Relaxed point defects in InCdNaI3Br (Pnma)

Each is one defect in a periodic cell, named by the atoms that it adds and removes. Nearby atoms may have rearranged, and its site needn't be the most stable one. Unless it was free, the lattice is the bulk crystal's, which may come from another functional.

Br in place of one Na atom (Br13Cd12I36In12Na11, charge +1, atomic moments summing to 0.7 μB), loosely relaxed in r2SCAN:
84
Lattice="0 -13.1423 0 -13.6616 0 0 0 0 -16.4731" pbc="T T T"
I -5.228 -3.334 -16.152
I -5.078 -12.03 -16.038
I -5.047 -7.646 -16.038
Br -1.043 -12.025 -15.139
Br -0.985 -7.669 -15.113
Br -1.139 -3.277 -15.117
Na -12.796 -5.393 -14.976
Na -12.763 -1.09 -14.979
Na -12.704 -9.858 -14.939
Cd -7.884 -12.004 -14.812
Cd -7.833 -7.598 -14.829
Cd -7.951 -3.25 -14.735
I -10.588 -7.623 -13.701
I -10.682 -3.233 -13.732
In -2.952 -1.08 -13.718
I -10.573 -11.928 -13.646
In -2.87 -9.838 -13.642
In -2.962 -5.538 -13.63
I -6.872 -9.75 -13.008
I -6.985 -5.432 -12.969
I -7.021 -1.034 -12.966
I -0.075 -1.092 -11.801
I -0.102 -9.839 -11.732
I -0.11 -5.491 -11.742
In -9.471 -9.463 -11.353
I -3.658 -12.035 -11.079
In -10.039 -0.95 -11.052
I -3.664 -3.356 -11.008
I -3.772 -7.724 -10.86
In -9.781 -5.278 -10.883
Br -8.503 -11.51 -9.969
Na -5.694 -1.248 -10.04
Cd -0.959 -12.063 -9.916
Cd -1.016 -7.658 -9.883
Cd -0.938 -3.27 -9.917
Br -7.881 -7.653 -9.642
Na -5.716 -5.5 -9.642
Na -5.873 -10.151 -9.473
Br -7.692 -3.355 -9.54
I -11.949 -12.034 -8.595
I -11.906 -7.693 -8.635
I -11.873 -3.271 -8.647
I -1.651 -1.077 -7.959
Br -6.187 -12.675 -7.935
I -1.706 -9.865 -7.857
I -1.694 -5.458 -7.867
Br -5.652 -9.321 -6.761
Na -7.845 -3.016 -6.755
Na -7.996 -7.735 -6.676
Cd -12.603 -5.477 -6.642
Cd -12.652 -1.048 -6.568
Cd -12.613 -9.87 -6.541
Br -4.892 -2.064 -6.466
Br -5.661 -5.556 -6.412
In -4.253 -11.964 -5.911
In -3.424 -7.84 -5.624
I -9.868 -5.425 -5.636
I -9.974 -1.087 -5.487
I -9.937 -9.869 -5.434
I -13.587 -3.299 -4.804
I -13.572 -12.035 -4.72
I -13.47 -7.636 -4.734
In -4.647 -3.736 -4.617
I -6.769 -12.061 -3.479
I -6.786 -7.651 -3.33
I -7.117 -3.366 -3.313
In -10.608 -12.062 -2.905
In -10.624 -7.672 -2.898
I -3.259 -5.419 -2.891
In -10.94 -3.267 -2.858
I -3.351 -1.414 -2.881
I -3.034 -9.836 -2.637
Cd -5.78 -9.903 -1.709
Na -0.842 -11.953 -1.564
Na -0.787 -7.822 -1.499
Na -1.017 -3.232 -1.513
Cd -5.91 -0.945 -1.54
Cd -6.113 -5.625 -1.38
Br -12.801 -5.435 -1.389
Br -12.708 -1.125 -1.39
Br -12.473 -9.865 -1.337
I -8.524 -9.839 -0.308
I -8.641 -1.061 -0.31
I -8.817 -5.481 -0.239

Br in place of one Na atom (Br13Cd12I36In12Na11, charge -1, atomic moments summing to 0.7 μB), relaxed in r2SCAN:
84
Lattice="0 -13.1423 0 -13.6616 0 0 0 0 -16.4731" pbc="T T T"
I -5.097 -12.065 -16.071
I -5.078 -7.662 -15.983
I -5.08 -3.309 -15.988
Br -1.09 -12.05 -15.145
Na -12.755 -9.873 -14.979
Br -1.116 -7.718 -15.046
Na -12.833 -5.477 -14.961
Br -1.117 -3.236 -15.047
Na -12.758 -1.087 -14.975
Cd -7.936 -7.652 -14.876
Cd -7.936 -3.315 -14.876
Cd -7.891 -12.054 -14.811
I -10.655 -12.054 -13.879
I -10.696 -7.622 -13.944
I -10.695 -3.335 -13.935
In -3.018 -9.883 -13.625
In -3.039 -5.479 -13.56
In -3.023 -1.076 -13.615
I -7.009 -9.77 -13.097
I -7.013 -1.201 -13.097
I -7.045 -5.481 -12.963
I -0.185 -9.887 -11.739
I -0.16 -5.469 -11.724
I -0.192 -1.064 -11.736
In -9.986 -9.758 -11.179
In -9.996 -1.187 -11.185
In -9.772 -5.476 -11.002
I -3.771 -7.7 -10.908
I -3.779 -3.246 -10.903
I -3.838 -12.049 -10.723
Br -8.21 -12.051 -10.59
Cd -1.035 -7.676 -9.883
Cd -1.044 -3.266 -9.872
Cd -0.997 -12.042 -9.829
Na -5.866 -5.478 -9.703
Br -7.87 -7.702 -9.55
Br -7.881 -3.271 -9.56
Na -6.199 -10.096 -9.511
Na -6.189 -0.886 -9.54
I -11.784 -12.042 -8.67
I -11.889 -7.621 -8.644
I -11.897 -3.317 -8.64
I -1.7 -5.474 -7.859
I -1.57 -9.855 -7.82
I -1.577 -1.083 -7.815
Br -7.359 -12.07 -7.422
Br -5.224 -9.338 -6.795
Br -5.772 -5.49 -6.835
Br -5.224 -1.661 -6.82
Na -7.731 -3.294 -6.667
Cd -12.507 -9.851 -6.594
Na -7.725 -7.682 -6.649
Cd -12.571 -5.47 -6.578
Cd -12.521 -1.086 -6.588
In -5.231 -12.073 -5.95
I -9.837 -5.479 -5.54
I -9.884 -9.783 -5.41
I -9.9 -1.179 -5.41
In -3.603 -7.37 -5.204
In -3.602 -3.606 -5.202
I -13.442 -12.04 -4.762
I -13.466 -7.637 -4.731
I -13.475 -3.316 -4.728
I -6.741 -12.057 -3.413
I -6.567 -7.644 -3.431
I -6.57 -3.326 -3.435
In -10.642 -12.05 -2.896
In -10.677 -7.674 -2.806
In -10.676 -3.284 -2.813
I -3.035 -9.866 -2.718
I -3.039 -1.093 -2.727
I -2.925 -5.483 -2.26
Na -0.942 -12.053 -1.573
Cd -5.68 -9.8 -1.558
Cd -5.733 -5.486 -1.555
Cd -5.684 -1.174 -1.566
Na -0.894 -7.736 -1.456
Na -0.898 -3.221 -1.457
Br -12.584 -9.869 -1.377
Br -12.586 -1.086 -1.376
Br -12.619 -5.482 -1.324
I -8.52 -9.877 -0.476
I -8.525 -1.095 -0.468
I -8.539 -5.479 -0.43

Br in place of one Cd atom (Br13Cd11I36In12Na12, charge +1), relaxed in r2SCAN:
84
Lattice="0 -13.1423 0 -13.6616 0 0 0 0 -16.4731" pbc="T T T"
I -5.121 -12.218 -16.279
I -5.186 -3.214 -16.165
I -4.838 -7.691 -16.127
Br -10.763 -12.381 -15.621
Na -12.702 -1.155 -15.161
Br -1.031 -12.014 -15.135
Br -0.758 -7.612 -15.126
Br -1.035 -3.278 -15.083
Na -12.395 -10.101 -15.004
Na -12.652 -5.371 -14.971
Cd -7.564 -7.769 -14.869
Cd -7.706 -3.521 -14.504
In -2.774 -9.823 -13.784
I -10.553 -3.388 -13.772
In -3.063 -1 -13.782
In -2.896 -5.524 -13.696
I -10.187 -7.92 -13.397
I -6.529 -10.031 -13.126
I -7.126 -1.149 -13.048
I -6.79 -5.675 -12.829
I -10.685 -11.627 -12.131
I -0.269 -9.684 -11.683
I -0.052 -5.444 -11.689
I -0.05 -1.021 -11.729
In -8.697 -9.981 -11.443
I -3.656 -3.243 -11.067
I -3.682 -12.081 -10.989
In -9.963 -5.447 -11.033
In -9.722 -1.437 -11.033
I -3.784 -7.595 -10.904
Na -5.879 -1.2 -9.959
Cd -0.972 -11.958 -9.912
Cd -0.952 -3.205 -9.949
Cd -1.077 -7.569 -9.802
Br -7.681 -11.865 -9.663
Br -8.098 -8.108 -9.747
Na -5.63 -5.319 -9.746
Na -5.421 -9.891 -9.603
Br -7.816 -3.461 -9.519
I -11.952 -11.98 -8.481
I -11.901 -7.593 -8.513
I -11.929 -3.254 -8.477
I -1.782 -5.391 -7.884
I -1.792 -1.067 -7.906
I -1.762 -9.786 -7.839
Br -5.887 -1.094 -7.006
Br -5.957 -5.573 -6.927
Br -5.771 -9.775 -6.801
Na -7.713 -11.944 -6.669
Cd -12.664 -5.472 -6.588
Na -7.813 -3.261 -6.631
Cd -12.827 -0.884 -6.562
Cd -12.649 -9.791 -6.459
Na -7.798 -7.74 -6.505
In -3.927 -3.266 -5.592
In -3.766 -12.012 -5.516
I -9.894 -9.816 -5.469
In -3.821 -7.588 -5.463
I -10.207 -1.11 -5.23
I -10.061 -5.112 -4.98
I -0.029 -3.255 -4.775
I -0.035 -11.91 -4.733
I -13.526 -7.558 -4.71
I -6.466 -3.333 -3.575
I -6.766 -12.13 -3.544
I -6.613 -7.632 -3.47
In -11.27 -3.006 -3.09
I -2.949 -1.089 -2.961
I -3.127 -9.856 -2.851
In -10.471 -7.901 -2.666
I -2.992 -5.483 -2.689
In -10.456 -12.079 -1.966
Cd -5.575 -1.063 -1.861
Cd -5.785 -9.985 -1.665
Br -12.917 -1.199 -1.707
Na -1.019 -11.889 -1.568
Cd -5.725 -5.515 -1.601
Na -1.075 -7.723 -1.515
Br -12.334 -4.99 -1.538
Br -12.674 -9.713 -1.401
Na -1.221 -3.306 -1.436
I -9.301 -2.108 -1.333
I -8.411 -9.71 -0.437
I -8.419 -5.591 -0.168

Br in place of one Cd atom (Br13Cd11I36In12Na12, charge -1), relaxed in r2SCAN:
84
Lattice="0 -13.1423 0 -13.6616 0 0 0 0 -16.4731" pbc="T T T"
I -5.125 -12.074 -16.125
I -5.064 -7.669 -16.058
I -5.043 -3.286 -16.079
Br -9.85 -12.948 -15.3
Br -1.059 -12.041 -15.128
Br -1.118 -7.627 -15.131
Br -1.045 -3.258 -15.101
Na -12.819 -9.749 -14.977
Na -12.688 -1.086 -14.989
Na -12.731 -5.458 -14.93
Cd -7.874 -7.83 -14.793
Cd -7.793 -3.342 -14.696
I -10.639 -7.625 -13.815
I -10.589 -3.346 -13.766
In -3.119 -9.894 -13.737
In -3 -5.45 -13.688
In -3.08 -1.069 -13.709
I -11.048 -11.716 -13.224
I -6.956 -1.186 -12.991
I -7.041 -9.88 -12.942
I -6.967 -5.565 -12.944
I -0.244 -9.831 -11.698
I -0.159 -5.48 -11.721
I -0.222 -1.125 -11.705
In -9.793 -5.48 -11.076
In -9.595 -1.143 -11.082
In -9.575 -9.705 -10.954
I -3.789 -12.048 -10.917
I -3.757 -7.65 -10.941
I -3.76 -3.292 -10.895
Cd -1.059 -12.064 -9.873
Cd -1.061 -7.655 -9.861
Cd -1.035 -3.292 -9.877
Na -5.867 -9.808 -9.818
Na -5.88 -1.119 -9.821
Na -5.841 -5.449 -9.746
Br -7.856 -12.029 -9.579
Br -7.825 -7.589 -9.481
Br -7.878 -3.312 -9.546
I -11.933 -12.038 -8.64
I -11.939 -7.67 -8.636
I -11.925 -3.281 -8.648
I -1.705 -9.861 -7.823
I -1.703 -5.479 -7.84
I -1.709 -1.092 -7.81
Br -5.726 -9.845 -6.885
Br -5.707 -5.435 -6.852
Br -5.743 -1.09 -6.904
Na -7.738 -12.037 -6.686
Na -7.742 -3.276 -6.671
Cd -12.572 -9.858 -6.584
Na -7.706 -7.644 -6.621
Cd -12.562 -5.485 -6.608
Cd -12.578 -1.083 -6.594
I -9.835 -5.472 -5.596
In -3.836 -12.012 -5.461
I -9.844 -9.852 -5.537
In -3.822 -3.272 -5.472
I -9.861 -1.089 -5.53
In -3.793 -7.657 -5.415
I -13.462 -7.66 -4.774
I -13.492 -3.305 -4.795
I -13.446 -12.031 -4.747
I -6.616 -12.043 -3.509
I -6.567 -7.631 -3.505
I -6.567 -3.24 -3.463
In -10.7 -3.359 -2.827
I -2.934 -1.103 -2.761
In -10.616 -12.041 -2.703
I -3.051 -9.834 -2.706
In -10.543 -7.673 -2.718
I -3.016 -5.463 -2.693
Cd -5.785 -9.898 -1.56
Na -0.935 -7.652 -1.563
Cd -5.751 -5.479 -1.614
Cd -5.583 -1.005 -1.63
Na -0.961 -12.031 -1.536
Na -0.93 -3.305 -1.514
Br -12.587 -9.838 -1.373
Br -12.598 -1.121 -1.422
Br -12.602 -5.484 -1.332
I -8.519 -1.41 -0.703
I -8.549 -9.719 -0.525
I -8.473 -5.483 -0.337

Br in place of one Cd atom (Br13Cd11I36In12Na12, charge -3), relaxed in r2SCAN:
84
Lattice="0 -13.1423 0 -13.6616 0 0 0 0 -16.4731" pbc="T T T"
I -5.03 -12.048 -16.112
I -4.959 -7.627 -16.08
I -4.95 -3.339 -16.076
Br -11.012 -12.065 -15.978
Br -1.132 -12.063 -15.065
Br -1.029 -7.678 -15.084
Br -1.023 -3.289 -15.086
Na -12.632 -9.973 -15.019
Na -12.638 -1.021 -15.038
Na -12.653 -5.483 -14.924
Cd -7.828 -7.782 -14.791
Cd -7.818 -3.177 -14.788
I -10.626 -7.721 -13.89
I -10.617 -3.244 -13.881
In -3.159 -9.904 -13.728
In -2.94 -5.491 -13.733
In -3.139 -1.073 -13.724
I -6.972 -9.834 -12.956
I -6.981 -5.48 -13.021
I -6.971 -1.124 -12.952
I -10.845 -12.043 -12.562
I -0.306 -9.813 -11.718
I -0.169 -5.483 -11.731
I -0.296 -1.153 -11.713
In -9.696 -9.725 -10.993
In -9.698 -1.225 -11.005
I -3.823 -12.061 -10.907
I -3.815 -7.652 -10.931
In -9.609 -5.494 -10.935
I -3.812 -3.309 -10.928
Cd -1.052 -12.055 -9.91
Cd -1.093 -7.659 -9.876
Cd -1.09 -3.308 -9.871
Na -5.968 -9.819 -9.847
Na -5.984 -1.156 -9.843
Na -5.696 -5.479 -9.644
Br -7.874 -12.05 -9.544
Br -7.729 -7.471 -9.424
Br -7.746 -3.497 -9.437
I -11.954 -7.654 -8.653
I -11.951 -3.31 -8.657
I -11.968 -12.053 -8.617
I -1.769 -5.482 -7.851
I -1.734 -9.87 -7.823
I -1.73 -1.1 -7.821
Br -5.711 -9.858 -6.911
Br -5.717 -1.107 -6.914
Br -5.612 -5.479 -6.771
Na -7.741 -12.049 -6.679
Cd -12.583 -9.887 -6.557
Na -7.682 -7.653 -6.595
Cd -12.529 -5.482 -6.647
Na -7.689 -3.311 -6.61
Cd -12.582 -1.073 -6.553
I -9.84 -9.829 -5.603
I -9.796 -5.484 -5.597
I -9.838 -1.127 -5.608
In -3.748 -7.704 -5.46
In -3.759 -3.259 -5.468
In -3.81 -12.048 -5.448
I -13.514 -12.049 -4.764
I -13.476 -7.628 -4.813
I -13.473 -3.34 -4.818
I -6.581 -12.046 -3.559
I -6.492 -7.651 -3.544
I -6.496 -3.312 -3.548
In -10.611 -7.711 -2.755
I -2.991 -9.856 -2.714
I -2.979 -5.485 -2.739
In -10.601 -3.245 -2.749
I -2.992 -1.108 -2.717
In -10.515 -12.051 -2.235
Cd -5.701 -9.918 -1.588
Cd -5.741 -5.479 -1.63
Br -12.718 -1.308 -1.564
Cd -5.698 -1.043 -1.593
Na -0.867 -12.052 -1.498
Br -12.714 -9.658 -1.549
Na -0.979 -7.583 -1.498
Na -0.983 -3.378 -1.5
Br -12.571 -5.479 -1.339
I -8.405 -9.655 -0.568
I -8.397 -1.305 -0.565
I -8.46 -5.478 -0.401

Br in place of one Cd atom (Br13Cd11I36In12Na12, charge -2, atomic moments summing to 0.7 μB), loosely relaxed in r2SCAN:
84
Lattice="0 -13.1423 0 -13.6616 0 0 0 0 -16.4731" pbc="T T T"
I -5.065 -12.061 -16.119
I -4.991 -7.63 -16.082
I -4.987 -3.339 -16.064
Br -11.061 -12.218 -15.739
Br -1.184 -12.033 -15.102
Br -1.012 -7.71 -15.094
Br -1.083 -3.345 -15.112
Na -12.837 -1.136 -15.122
Na -12.639 -9.98 -15.001
Cd -7.833 -7.682 -14.864
Na -12.688 -5.495 -14.924
Cd -7.8 -3.151 -14.778
In -3.06 -9.88 -13.786
I -10.617 -3.219 -13.819
I -10.557 -7.685 -13.722
In -2.978 -5.502 -13.732
In -3.196 -1.046 -13.737
I -6.998 -5.454 -13.001
I -6.858 -9.759 -12.942
I -7.005 -1.067 -12.933
I -10.682 -11.679 -12.403
I -0.197 -1.081 -11.768
I -0.37 -9.82 -11.74
I -0.147 -5.478 -11.749
In -9.116 -9.706 -11.061
In -9.809 -5.366 -11.085
I -3.755 -3.292 -10.961
In -9.716 -1.206 -11.037
I -3.803 -12.083 -10.919
I -3.795 -7.601 -10.897
Cd -1.038 -12.059 -9.89
Cd -1.06 -7.655 -9.858
Cd -1.022 -3.27 -9.924
Na -5.924 -1.15 -9.857
Na -5.789 -5.444 -9.759
Na -5.647 -9.805 -9.668
Br -7.814 -11.835 -9.542
Br -7.787 -7.616 -9.476
Br -7.804 -3.415 -9.503
I -11.92 -7.731 -8.706
I -11.929 -3.31 -8.684
I -11.958 -12.076 -8.603
I -1.71 -5.484 -7.865
I -1.721 -1.129 -7.857
I -1.735 -9.881 -7.826
Br -5.685 -5.521 -6.883
Br -5.755 -1.09 -6.948
Br -5.71 -9.846 -6.811
Cd -12.538 -5.517 -6.684
Na -7.719 -3.311 -6.654
Na -7.746 -12.043 -6.621
Na -7.731 -7.69 -6.583
Cd -12.579 -9.915 -6.543
Cd -12.582 -1.074 -6.537
I -9.847 -9.87 -5.563
I -9.819 -5.502 -5.647
I -9.841 -1.128 -5.584
In -3.766 -7.69 -5.458
In -3.813 -3.295 -5.499
In -3.772 -12.08 -5.406
I -13.54 -12.063 -4.759
I -13.466 -7.652 -4.823
I -13.475 -3.359 -4.841
I -6.529 -3.335 -3.566
I -6.616 -12.064 -3.537
I -6.545 -7.661 -3.519
In -10.61 -7.745 -2.764
In -10.642 -3.275 -2.807
I -3.023 -9.86 -2.729
I -3.005 -5.503 -2.73
I -3.024 -1.138 -2.741
In -10.538 -12.11 -2.034
Cd -5.75 -9.932 -1.597
Cd -5.76 -5.481 -1.643
Br -12.76 -1.308 -1.579
Cd -5.723 -1.055 -1.609
Na -0.911 -12.058 -1.542
Br -12.682 -9.722 -1.483
Na -0.962 -7.619 -1.52
Na -0.989 -3.424 -1.533
Br -12.574 -5.507 -1.329
I -8.425 -1.348 -0.561
I -8.458 -9.685 -0.478
I -8.495 -5.468 -0.382

Br in place of one In atom (Br13Cd12I36In11Na12, charge +2), loosely relaxed in r2SCAN:
84
Lattice="0 -13.1423 0 -13.6616 0 0 0 0 -16.4731" pbc="T T T"
I -5.144 -7.64 -16.285
I -5.035 -11.979 -16.038
I -5.074 -3.336 -15.965
Br -0.937 -7.828 -15.349
Br -0.815 -3.214 -15.213
Br -0.895 -12.049 -15.094
Na -12.663 -5.559 -15.01
Na -12.581 -9.918 -14.907
Cd -7.938 -7.731 -14.757
Na -12.532 -1.043 -14.838
Cd -7.825 -12.027 -14.711
Cd -7.805 -3.266 -14.628
In -2.858 -5.499 -13.785
In -2.831 -1.1 -13.773
In -2.867 -9.872 -13.705
I -10.64 -7.724 -13.71
I -10.525 -12.047 -13.64
I -10.516 -3.263 -13.568
I -6.863 -9.84 -12.954
I -6.917 -5.586 -13.027
I -6.849 -1.036 -12.9
I -13.629 -5.527 -11.767
I -13.61 -1.113 -11.776
I -13.652 -9.871 -11.716
I -3.732 -3.341 -11.182
I -3.664 -12.084 -11.054
I -3.644 -7.624 -11.101
In -9.757 -5.596 -11.057
In -9.748 -1.13 -11.044
In -9.505 -9.98 -10.782
Cd -1.02 -3.359 -10.138
Cd -0.959 -12.058 -9.979
Cd -0.945 -7.707 -9.937
Br -7.785 -3.484 -9.904
Na -5.582 -9.761 -9.823
Na -5.683 -5.509 -9.82
Na -5.868 -1.089 -9.772
Br -7.673 -7.654 -9.611
Br -7.514 -11.787 -9.215
I -11.728 -7.714 -8.523
I -11.599 -3.313 -8.527
I -11.902 -12.081 -8.392
I -1.637 -1.276 -8.161
I -1.739 -9.844 -8
I -1.593 -5.494 -8.011
Na -8.381 -3.481 -7.143
Br -6.344 -1.685 -7.02
Na -7.906 -7.555 -6.832
Cd -12.797 -9.767 -6.698
Br -5.505 -9.241 -6.653
Cd -12.718 -1.278 -6.716
Cd -12.654 -5.474 -6.625
Na -6.389 -12.081 -6.459
Br -5.598 -5.631 -6.543
Br -3.693 -12.498 -5.876
In -3.764 -2.185 -5.583
I -9.947 -5.523 -5.418
I -10.249 -10.095 -5.035
I -10.169 -0.869 -5.004
I -0.444 -12.137 -4.844
I -13.605 -7.665 -4.779
In -4.798 -7.482 -4.809
I -13.559 -3.296 -4.798
In -11.709 -12.07 -3.457
I -7.195 -7.646 -3.352
I -6.916 -12.062 -3.291
I -6.849 -3.261 -3.333
I -3.437 -9.537 -3.188
I -3.428 -5.543 -3.184
In -10.868 -7.532 -2.686
In -10.302 -3.38 -2.64
I -3.04 -1.204 -2.3
Na -1.254 -7.516 -1.709
Br -12.52 -10.212 -1.645
Na -0.738 -3.14 -1.597
Cd -5.845 -1.068 -1.587
Br -12.336 -0.735 -1.551
Cd -5.94 -9.968 -1.547
Cd -6.015 -5.303 -1.454
Na -1.203 -12.088 -1.402
Br -12.794 -5.503 -1.445
I -8.643 -9.87 -0.259
I -8.723 -5.464 -0.245
I -8.514 -1.129 -0.191

Br in place of one In atom (Br13Cd12I36In11Na12, charge -2), relaxed in r2SCAN:
84
Lattice="0 -13.1423 0 -13.6616 0 0 0 0 -16.4731" pbc="T T T"
I -5.2 -3.333 -15.955
I -5.251 -12.054 -15.879
I -5.203 -7.618 -15.947
Br -1.055 -12.051 -15.093
Br -1.071 -7.632 -15.085
Br -1.066 -3.31 -15.079
Na -12.747 -9.834 -14.97
Na -12.723 -5.474 -14.969
Na -12.74 -1.112 -14.967
Cd -8 -12.046 -14.804
Cd -7.971 -7.615 -14.826
Cd -7.968 -3.335 -14.834
I -10.708 -12.041 -13.793
In -3.006 -9.852 -13.788
I -10.695 -7.656 -13.795
I -10.69 -3.287 -13.79
In -3.007 -1.096 -13.77
In -3.056 -5.467 -13.706
I -7.116 -9.838 -12.961
I -7.115 -1.117 -12.964
I -7.105 -5.475 -12.941
I -0.158 -9.822 -11.791
I -0.158 -1.13 -11.779
I -0.198 -5.47 -11.711
I -3.768 -12.046 -11.03
I -3.8 -7.649 -11.003
In -9.916 -5.476 -11.018
I -3.807 -3.301 -10.989
In -9.817 -9.894 -10.92
In -9.828 -1.043 -10.936
Cd -1 -12.046 -10.003
Na -5.95 -9.833 -9.991
Na -5.962 -1.108 -9.999
Cd -1.087 -7.646 -9.873
Cd -1.09 -3.309 -9.861
Br -8.018 -7.624 -9.712
Na -5.919 -5.478 -9.675
Br -8.03 -3.326 -9.74
Br -7.887 -12.037 -9.597
I -11.892 -12.053 -8.647
I -11.939 -7.641 -8.625
I -11.935 -3.307 -8.619
I -1.65 -9.883 -7.983
I -1.659 -1.079 -7.974
I -1.782 -5.481 -7.843
Br -5.856 -9.48 -7.235
Br -5.915 -1.45 -7.234
Br -5.928 -5.444 -6.888
Na -7.816 -7.529 -6.77
Na -7.881 -3.41 -6.812
Cd -12.543 -9.857 -6.593
Cd -12.729 -5.474 -6.575
Cd -12.565 -1.094 -6.577
Na -6.454 -12.025 -6.401
I -9.832 -9.854 -5.552
Br -3.678 -12.084 -5.46
I -9.984 -5.475 -5.519
I -9.857 -1.097 -5.532
In -3.616 -9.087 -5.299
In -3.691 -2.022 -5.34
I -13.45 -12.033 -4.766
I -13.525 -7.71 -4.753
I -13.536 -3.248 -4.751
I -6.624 -7.716 -3.441
I -6.638 -3.224 -3.436
I -6.874 -12.033 -3.241
In -10.572 -12.039 -2.936
In -10.65 -7.703 -2.834
In -10.653 -3.249 -2.829
I -3.015 -5.473 -2.587
I -2.995 -1.077 -2.072
I -2.993 -9.893 -2.01
Cd -5.732 -5.471 -1.723
Cd -5.827 -1.105 -1.557
Na -0.822 -12.056 -1.517
Cd -5.837 -9.832 -1.546
Na -0.954 -7.595 -1.501
Na -0.954 -3.345 -1.484
Br -12.598 -9.808 -1.365
Br -12.585 -5.476 -1.373
Br -12.591 -1.141 -1.367
I -8.588 -5.475 -0.451
I -8.637 -1.136 -0.351
I -8.641 -9.812 -0.349

Br in place of one In atom (Br13Cd12I36In11Na12, charge -4, atomic moments summing to 1.1 μB), relaxed in r2SCAN:
84
Lattice="0 -13.1423 0 -13.6616 0 0 0 0 -16.4731" pbc="T T T"
I -5.2 -7.615 -15.935
I -5.198 -3.326 -15.934
I -5.261 -12.05 -15.85
Br -1.114 -3.364 -15.159
Br -1.07 -12.052 -15.088
Br -1.123 -7.589 -15.147
Na -12.79 -1.15 -14.968
Na -12.817 -9.806 -14.935
Na -12.764 -5.481 -14.946
Cd -8.034 -12.048 -14.795
Cd -7.996 -7.614 -14.824
Cd -7.994 -3.338 -14.837
I -10.752 -12.049 -13.787
I -10.72 -7.644 -13.804
I -10.718 -3.31 -13.805
In -3.02 -9.869 -13.693
In -3.08 -5.483 -13.732
In -2.998 -1.1 -13.692
I -7.153 -9.821 -12.981
I -7.17 -1.129 -12.981
I -7.107 -5.47 -12.937
I -0.139 -9.683 -11.863
I -0.134 -1.28 -11.874
I -0.22 -5.48 -11.737
I -3.931 -12.045 -11.183
I -3.846 -7.64 -11.021
In -9.995 -5.471 -10.985
I -3.845 -3.316 -11.028
In -9.953 -9.922 -10.888
In -9.946 -1.037 -10.872
Cd -1.012 -12.056 -10.004
Na -5.974 -9.864 -10.015
Na -5.977 -1.092 -10.038
Cd -1.081 -7.648 -9.884
Cd -1.077 -3.303 -9.877
Br -8.045 -7.632 -9.746
Na -5.961 -5.475 -9.727
Br -8.051 -3.317 -9.728
Br -7.918 -12.052 -9.632
I -11.866 -3.343 -8.655
I -11.705 -12.009 -8.59
I -11.87 -7.624 -8.629
I -1.717 -1.201 -7.953
I -1.676 -9.75 -7.937
I -1.8 -5.477 -7.867
Br -5.841 -1.449 -7.268
Br -5.864 -9.52 -7.246
Br -5.928 -5.48 -6.936
Na -7.841 -7.554 -6.817
Na -7.819 -3.39 -6.781
Cd -12.526 -9.874 -6.591
Cd -12.688 -5.455 -6.572
Cd -12.522 -1.047 -6.587
Na -6.451 -12.067 -6.368
Br -3.668 -12.044 -5.457
I -9.908 -5.48 -5.463
I -9.771 -9.845 -5.445
I -9.741 -1.107 -5.416
In -3.623 -9.009 -5.324
In -3.606 -1.943 -5.328
I -13.448 -12.004 -4.673
I -13.484 -7.68 -4.713
I -13.498 -3.273 -4.695
I -6.624 -7.723 -3.433
I -6.634 -3.241 -3.434
I -6.811 -12.048 -3.242
In -10.572 -12.043 -2.945
In -10.621 -3.242 -2.854
In -10.628 -7.699 -2.833
I -2.979 -5.481 -2.632
I -2.975 -9.889 -2.049
I -2.97 -1.064 -2.048
Cd -5.694 -5.476 -1.717
Na -0.9 -3.36 -1.553
Na -0.79 -12.04 -1.511
Cd -5.807 -9.838 -1.532
Na -0.908 -7.593 -1.538
Cd -5.802 -1.12 -1.537
Br -12.565 -9.797 -1.314
Br -12.542 -5.482 -1.337
Br -12.567 -1.137 -1.342
I -8.661 -9.833 -0.364
I -8.619 -5.478 -0.437
I -8.665 -1.122 -0.367
